Relaxed structures: SrFI on MoSe2

In the stack, the two sheets are strained by up to about 3% to share a cell.

The stack (F16I16Mo15Se30Sr16), relaxed in r2SCAN+rVV10:
93
Lattice="11.9182 0 0 -0.2295 11.916 0 0 0 27.01" pbc="T T F"
Se 6.881 0.264 6.999
Se 3.689 1.059 7.003
Se 0.497 1.851 7
Se 9.22 2.647 6.998
Se 6.026 3.442 7.002
Se 2.835 4.233 7.001
Se 11.557 5.031 6.998
Se 8.364 5.825 7.002
Se 5.175 6.615 7.002
Se 1.977 7.415 6.995
Se 10.702 8.207 7.003
Se 7.51 9.001 7.001
Se 4.314 9.797 6.997
Se 1.122 10.59 7.002
Se 9.847 11.385 6.999
Mo 11.915 0.003 8.661
Mo 8.719 0.8 8.657
Mo 5.529 1.592 8.661
Mo 2.334 2.386 8.664
Mo 11.059 3.182 8.656
Mo 7.867 3.975 8.661
Mo 4.672 4.769 8.666
Mo 1.481 5.563 8.652
Mo 10.203 6.359 8.661
Mo 7.011 7.154 8.665
Mo 3.819 7.945 8.651
Mo 0.622 8.743 8.661
Mo 9.348 9.537 8.662
Mo 6.153 10.331 8.656
Mo 2.96 11.125 8.661
Se 6.881 0.259 10.32
Se 3.693 1.057 10.326
Se 0.488 1.855 10.317
Se 9.224 2.648 10.321
Se 6.03 3.439 10.323
Se 2.829 4.236 10.325
Se 11.565 5.032 10.311
Se 8.365 5.821 10.325
Se 5.171 6.621 10.326
Se 1.983 7.41 10.302
Se 10.703 8.205 10.328
Se 7.508 9.009 10.32
Se 4.314 9.788 10.309
Se 1.124 10.59 10.328
Se 9.841 11.392 10.313
I 1.776 1.66 14.015
I 7.73 1.661 14.01
I 4.693 4.639 14.01
I 10.645 4.635 14.019
I 1.652 7.62 14.031
I 7.614 7.613 14.014
I 4.582 10.604 14.022
I 10.542 10.592 14.019
Sr 4.751 1.66 15.662
Sr 10.71 1.66 15.662
Sr 1.714 4.638 15.662
Sr 7.673 4.639 15.662
Sr 4.637 7.617 15.662
Sr 10.595 7.618 15.662
Sr 1.599 10.597 15.663
Sr 7.558 10.597 15.662
F 0.309 0.17 17.004
F 3.289 0.17 17.013
F 6.269 0.17 17.004
F 9.248 0.17 17.012
F 0.252 3.149 17.012
F 3.231 3.149 17.004
F 6.211 3.149 17.012
F 9.19 3.148 17.004
F 0.194 6.127 17.004
F 3.175 6.127 17.013
F 6.153 6.127 17.004
F 9.133 6.128 17.013
F 0.137 9.107 17.014
F 3.117 9.107 17.004
F 6.097 9.106 17.012
F 9.075 9.106 17.004
Sr 1.771 1.659 18.358
Sr 7.73 1.659 18.358
Sr 4.693 4.638 18.358
Sr 10.652 4.638 18.357
Sr 1.656 7.617 18.357
Sr 7.615 7.617 18.358
Sr 4.578 10.596 18.357
Sr 10.538 10.596 18.357
I 4.751 1.66 20.008
I 10.71 1.66 20.008
I 1.714 4.639 20.008
I 7.673 4.639 20.008
I 4.636 7.618 20.008
I 10.595 7.618 20.008
I 1.599 10.597 20.008
I 7.558 10.597 20.008
